Trigonal KAg4NBr2 from first principles

KAg4NBr2 was built from NaLi4NBr2 (R-3m; itself a constructed crystal) by replacing Na by K, then replacing Li by Ag.

Structure relaxed by r2SCAN in our DFT code. Also run on that structure: the hybrid HSE06 (our DFT code). Relaxed separately: PBEsol (our DFT code) and the machine-learned potential PET-OMat-S.

Computing times, on virtual CPUs of a shared Intel Xeon server
Method | k-points | One run
r2SCAN (our DFT code) | 11×11×11 | 1.8 min on 4 CPUs
r2SCAN (VASP) | 11×11×11 | not given
PBEsol (our DFT code) | 11×11×11 | 2.2 min on 2 CPUs
OFR2 (VASP) | 11×11×11 | not given
r2SCAN+SOC (our DFT code) | 11×11×11 | 2.7 min on 4 CPUs
HSE06 (our DFT code) | 10×10×10 | 2 min on 16 CPUs
PET-OMat-S | n/a | 1.2 s on 1 CPU
One run is the wall time to compute the 8-atom cell from scratch, at fixed geometry with those k-points, plus any analysis of its bands, orbitals and charges, which differs between methods.

A machine-learned potential finds that this structure, once disturbed, distorts and gains at least 155 meV per atom. The formation energy's elemental references include the Br2 molecule. HSE06 tends to make a metal's bands too wide and its moments too large, so a GGA is often nearer to measurement. The density of states is a broadened average over interpolated bands, and can be 20% or more from the value at the Fermi level itself.

The crystal is trigonal (R-3m). Its primitive cell in fractional coordinates:
a, b, c = 4.243, 4.243, 12.223 Å; α, β, γ = 100°, 100°, 60°
Ag 0.1823 0.1823 0.547
Ag 0.8177 0.8177 0.453
Ag 0.4389 0.4389 0.3168
Ag 0.5611 0.5611 0.6832
N 0.5 0.5 0.5
K 0 0 0
Br 0.2752 0.2752 0.8256
Br 0.7248 0.7248 0.1744

Method | Formation energy (eV/atom) | Volume per atom (Å³) | Density of states within 0.4 eV of E_F (states/eV per atom)
r2SCAN | −0.134 | 23.34 | 0.15
HSE06 | n/a | n/a | 0.09
PBEsol | −0.021 | 22.38 | 0.18
PET-OMat-S | −0.073 | 24.19 | n/a

It has no band gap in r2SCAN, and the states at the Fermi level are mainly N p and Ag d. It has none in HSE06 either.

At 0 K, PET-OMat-S finds it unstable, with imaginary vibration at the zone centre (down to 161i cm⁻¹).